Relaxed structures: Fd-3m Ge(111) on P63mc InN(10-10)

3 cells of Ge(111) on 2 of InN(10-10), with [11-2] along [1-21-3]; the film is strained by +2.2% and −4.6% in the plane and +0.7% along its normal. The learned potential PET-MAD placed the film on the substrate, for up to three pairs of terminations. DFT then relaxed up to 6 Å on each side of the interface, with the rest of the substrate held and the rest of the film rigid, and the same atoms of each slab alone.

The strained slab of Fd-3m Ge(111) alone (Ge42H3), relaxed in r2SCAN+rVV10:
45
Lattice="3.5404 5.723 0 -3.5404 5.723 0 0 0 35.84" pbc="T T F"
Ge -1.711 4.991 6.686
Ge 1.831 6.922 6.682
Ge 1.839 3.093 7.685
Ge 3.149 5.149 7.845
Ge -0.388 6.763 7.843
Ge -0.605 3.094 7.884
Ge 3.067 5 10.324
Ge -0.473 6.916 10.323
Ge -0.464 3.096 10.351
Ge 0.767 5.004 11.196
Ge -2.773 6.911 11.196
Ge 0.757 8.819 11.193
Ge 0.779 5.002 13.644
Ge -2.761 6.909 13.644
Ge 0.779 8.817 13.644
Ge -1.539 5.001 14.483
Ge 2.001 6.909 14.483
Ge -1.539 8.817 14.483
Ge -1.581 5.002 16.934
Ge 1.959 6.909 16.934
Ge -1.581 8.817 16.934
Ge -0.359 3.094 17.774
Ge -0.359 6.909 17.774
Ge -0.359 10.725 17.774
Ge -0.401 3.094 20.224
Ge -0.401 6.909 20.224
Ge -0.401 10.725 20.224
Ge 0.821 5.001 21.064
Ge -2.719 6.909 21.064
Ge 0.821 8.817 21.064
Ge 0.836 4.997 23.512
Ge -2.704 6.904 23.512
Ge 0.836 8.812 23.512
Ge -1.476 4.996 24.353
Ge 2.065 6.904 24.353
Ge -1.476 8.812 24.353
Ge -1.487 4.995 26.797
Ge 2.054 6.903 26.797
Ge -1.487 8.81 26.797
Ge -0.257 3.087 27.597
Ge -0.257 6.902 27.597
Ge -0.257 10.718 27.597
H -0.244 3.085 29.138
H -0.244 6.901 29.138
H -0.244 10.716 29.138
